Relaxed crystal structures

BeAlMoO4 (Pnma), relaxed in r2SCAN+U:
{"group": "Pnma", "cell": {"a": 10.31, "b": 5.729, "c": 4.523}, "sites": [["Al", "4a", 0, 0, 0], ["Mo", "4c", 0.2664, 0.25, 0.9987], ["Be", "4c", 0.0784, 0.25, 0.4266], ["O", "4c", 0.0788, 0.25, 0.7751], ["O", "4c", 0.4385, 0.25, 0.2612], ["O", "8d", 0.1454, 0.023, 0.2551]]}

CaMoO3 (P21/c), relaxed in r2SCAN+U:
{"group": "P2_1/c", "cell": {"a": 5.448, "b": 5.595, "c": 9.531, "beta": 124.2}, "sites": [["Ca", "4e", 0.2388, 0.0501, 0.7501], ["Mo", "2a", 0, 0, 0], ["Mo", "2d", 0.5, 0, 0.5], ["O", "4e", 0.138, 0.2081, 0.4435], ["O", "4e", 0.2517, 0.7053, 0.4518], ["O", "4e", 0.3491, 0.0346, 0.2545]]}

AlMo(BO3)2 (R-3), relaxed in r2SCAN+U:
{"group": "R-3", "cell": {"a": 4.625, "c": 14.557}, "sites": [["Mo", "3a", 0, 0, 0], ["Al", "3b", 0, 0, 0.5], ["B", "6c", 0, 0, 0.2426], ["O", "18f", 0.2837, 0.9742, 0.2439]]}

Ge2MoO6 (P42/mnm), relaxed in r2SCAN+U:
{"group": "P4_2/mnm", "cell": {"a": 4.498, "c": 8.946}, "sites": [["Mo", "2a", 0, 0, 0], ["Ge", "4e", 0, 0, 0.3322], ["O", "4f", 0.3139, 0.3139, 0], ["O", "8j", 0.2985, 0.2985, 0.3243]]}

Be4Al5Mo3O16 (Pm), relaxed in r2SCAN+U:
{"group": "Pm", "cell": {"a": 10.071, "b": 5.667, "c": 4.51, "beta": 89.84}, "sites": [["Al", "2c", 0.005, 0.2471, 0], ["Al", "2c", 0.49, 0.2476, 0.5087], ["Al", "1a", 0.2684, 0, 1.0006], ["Mo", "1a", 0.7638, 0, 0.5003], ["Mo", "1b", 0.7297, 0.5, 0.0074], ["Mo", "1b", 0.2292, 0.5, 0.5003], ["Be", "1a", 0.0903, 0, 0.4235], ["Be", "1a", 0.5683, 0, 0.0764], ["Be", "1b", 0.919, 0.5, 0.5777], ["Be", "1b", 0.4098, 0.5, 0.9388], ["O", "1a", 0.0918, 0, 0.7736], ["O", "1a", 0.5718, 0, 0.7267], ["O", "1b", 0.9234, 0.5, 0.2292], ["O", "1b", 0.4159, 0.5, 0.2859], ["O", "1a", 0.4213, 0, 0.2579], ["O", "1a", 0.9427, 0, 0.2426], ["O", "1b", 0.5518, 0.5, 0.7488], ["O", "1b", 0.06, 0.5, 0.7631], ["O", "2c", 0.159, 0.2187, 0.238], ["O", "2c", 0.6374, 0.2264, 0.2485], ["O", "2c", 0.8528, 0.2698, 0.7501], ["O", "2c", 0.3412, 0.2589, 0.7772]]}

Be4Al5Mo3O16 (Pm), relaxed in r2SCAN:
{"group": "Pm", "cell": {"a": 10.052, "b": 5.655, "c": 4.5, "beta": 89.89}, "sites": [["Al", "2c", 0.005, 0.2472, 0], ["Al", "2c", 0.4901, 0.2477, 0.5079], ["Al", "1a", 0.2686, 0, 0.0003], ["Mo", "1a", 0.7639, 0, 0.4979], ["Mo", "1b", 0.7301, 0.5, 0.0065], ["Mo", "1b", 0.2293, 0.5, 0.5002], ["Be", "1a", 0.0907, 0, 0.425], ["Be", "1a", 0.5692, 0, 0.0745], ["Be", "1b", 0.9181, 0.5, 0.5759], ["Be", "1b", 0.4092, 0.5, 0.9381], ["O", "1a", 0.0919, 0, 0.775], ["O", "1a", 0.5721, 0, 0.7246], ["O", "1b", 0.9237, 0.5, 0.2271], ["O", "1b", 0.4156, 0.5, 0.2856], ["O", "1a", 0.4219, 0, 0.2563], ["O", "1a", 0.9428, 0, 0.2442], ["O", "1b", 0.5521, 0.5, 0.7497], ["O", "1b", 0.0601, 0.5, 0.7611], ["O", "2c", 0.1594, 0.2193, 0.2393], ["O", "2c", 0.638, 0.2275, 0.2467], ["O", "2c", 0.8523, 0.2687, 0.7487], ["O", "2c", 0.3409, 0.2587, 0.7762]]}

CrMoO4 (C2/m), relaxed in r2SCAN+U:
{"group": "C2/m", "cell": {"a": 9.263, "b": 5.803, "c": 4.646, "beta": 91.83}, "sites": [["Mo", "4g", 0, 0.7278, 0], ["Cr", "4i", 0.2402, 0, 0.5098], ["O", "8j", 0.1463, 0.2556, 0.2966], ["O", "4i", 0.3872, 0, 0.2147], ["O", "4i", 0.0938, 0, 0.8089]]}

AlMoO4 (C2/m), relaxed in r2SCAN+U:
{"group": "C2/m", "cell": {"a": 9.09, "b": 5.715, "c": 4.551, "beta": 92.29}, "sites": [["Mo", "4g", 0, 0.7276, 0], ["Al", "4i", 0.2387, 0, 0.5112], ["O", "8j", 0.1503, 0.2544, 0.3024], ["O", "4i", 0.3854, 0, 0.2208], ["O", "4i", 0.0972, 0, 0.801]]}

AlMoO4 (Cmmm), relaxed in r2SCAN+U:
{"group": "Cmmm", "cell": {"a": 6.29, "b": 6.439, "c": 2.963}, "sites": [["Al", "2a", 0, 0, 0], ["Mo", "2c", 0.5, 0, 0.5], ["O", "4h", 0.1977, 0, 0.5], ["O", "4i", 0, 0.2914, 0]]}

AlGeMoO6 (Cmmm), relaxed in r2SCAN+U:
{"group": "Cmmm", "cell": {"a": 6.336, "b": 6.451, "c": 8.553}, "sites": [["Al", "2a", 0, 0, 0], ["Al", "2c", 0.5, 0, 0.5], ["Ge", "4k", 0, 0, 0.338], ["Mo", "4l", 0, 0.5, 0.158], ["O", "4h", 0.1955, 0, 0.5], ["O", "8o", 0.195, 0, 0.1662], ["O", "4i", 0, 0.278, 0], ["O", "8n", 0, 0.3037, 0.333]]}

AlMoO4 (C2/m), relaxed in r2SCAN+U:
{"group": "C2/m", "cell": {"a": 11.866, "b": 3.841, "c": 6.367, "beta": 106.96}, "sites": [["Al", "4i", 0.2039, 0, 0.3219], ["Mo", "4i", 0.1082, 0, 0.7311], ["O", "4i", 0.1414, 0, 0.0179], ["O", "4i", 0.2638, 0, 0.6478], ["O", "4i", 0.0621, 0, 0.3741], ["O", "4i", 0.3613, 0, 0.3012]]}

AlMoO4 (P-1), relaxed in r2SCAN+U:
{"group": "P-1", "cell": {"a": 4.481, "b": 4.937, "c": 5.386, "alpha": 91.07, "beta": 90.62, "gamma": 90.17}, "sites": [["Al", "2i", 0.0028, 0.2445, 0.1497], ["Mo", "2i", 0.4925, 0.2576, 0.6687], ["O", "2i", 0.2185, 0.0799, 0.8841], ["O", "2i", 0.2245, 0.58, 0.1257], ["O", "2i", 0.2578, 0.5864, 0.6303], ["O", "2i", 0.2742, 0.0971, 0.377]]}

AlMoO4 (P-421m), relaxed in r2SCAN+U:
{"group": "P-42_1m", "cell": {"a": 4.476, "c": 6.022}, "sites": [["Mo", "2c", 0, 0.5, 0.1473], ["Al", "2c", 0, 0.5, 0.6248], ["O", "4e", 0.3024, 0.8024, 0.1295], ["O", "4e", 0.3012, 0.8012, 0.6131]]}
